Orthorhombic Mg2GeSi from first principles

This crystal was derived from Mg2GaSi (Amm2; itself a constructed crystal) by replacing Ga by Ge.

Method
We optimised the atoms and lattice with plane-wave r2SCAN in our DFT code, keeping the symmetry. For comparison we relaxed it with PBEsol (our DFT code).

Computing times, on virtual CPUs of a shared AMD EPYC server
Method | k-points | One run
r2SCAN (our DFT code) | 9×10×10 | 47 s on 1 CPU
PBEsol (our DFT code) | 9×10×10 | 27 s on 1 CPU
r2SCAN+D3(BJ) (our DFT code) | 9×10×10 | 32 s on 1 CPU
r2SCAN-L (VASP) | 9×10×10 | not given
HSE06 (our DFT code) | 7×8×8 | 68 s on 2 CPUs
HISS (our DFT code) | 7×8×8 | 66 s on 2 CPUs
One run is the wall time to compute the 4-atom cell from scratch, at fixed geometry with those k-points, plus any analysis of its bands, orbitals and charges, which differs between methods.

A machine-learned potential finds that this structure, once disturbed, distorts and gains at least 8 meV per atom. The plasma energy is the unscreened one, from the bands' slopes on the Fermi surface, which was sampled on a fine grid of its own, and not on the k-mesh. It is not the plasmon's energy, which is shifted by transitions between bands. Among metals that have been measured, Drude fits to optical data mostly come within 10% of such values for simple and noble metals. They are up to about 40% lower for transition metals and their compounds, and lower still for strongly correlated ones. The mean over directions is a root mean square. The product ρλ of resistivity and mean free path follows from the Fermi surface alone, which was sampled on a fine grid of its own, and not on the k-mesh. It assumes one mean free path λ for all electrons, and gives neither ρ nor λ by itself. The smaller it is, the less resistivity a thin film's or wire's surfaces add. As a guide to real films it is rough: among metals that have been measured, fits to resistivity against thickness match it for some, and are larger for most, at times tenfold. The mean over directions is a harmonic one.

Properties
Property | Method and value
Formation energy (eV/atom) | r2SCAN gives −0.044, PBEsol gives −0.082
Volume per atom (Å³) | r2SCAN gives 19.10, PBEsol gives 19.04
Drude plasma energy (mean over directions), in eV | r2SCAN gives 5.61, PBEsol gives 5.86
Resistivity times mean free path, ρλ (mean over directions), in 10⁻¹⁶ Ω m² | r2SCAN gives 14.2, PBEsol gives 13.2

It has no band gap in r2SCAN. It has none in HSE06 or HISS either.

Stability
At 0 K, PBEsol finds no imaginary vibration at the zone centre, though the machine-learned potential PET-OMat-S finds it unstable, with imaginary vibration at the zone centre (down to 33i cm⁻¹).

Structure
{"space_group": "Amm2 (No. 38)", "abc_angstrom": [3.709, 4.089, 10.076], "angles": [90, 90, 90], "sites": [["Mg", "2a", 0, 0, 0.007], ["Mg", "2b", 0.5, 0, 0.7175], ["Si", "2b", 0.5, 0, 0.4457], ["Ge", "2a", 0, 0, 0.2829]]}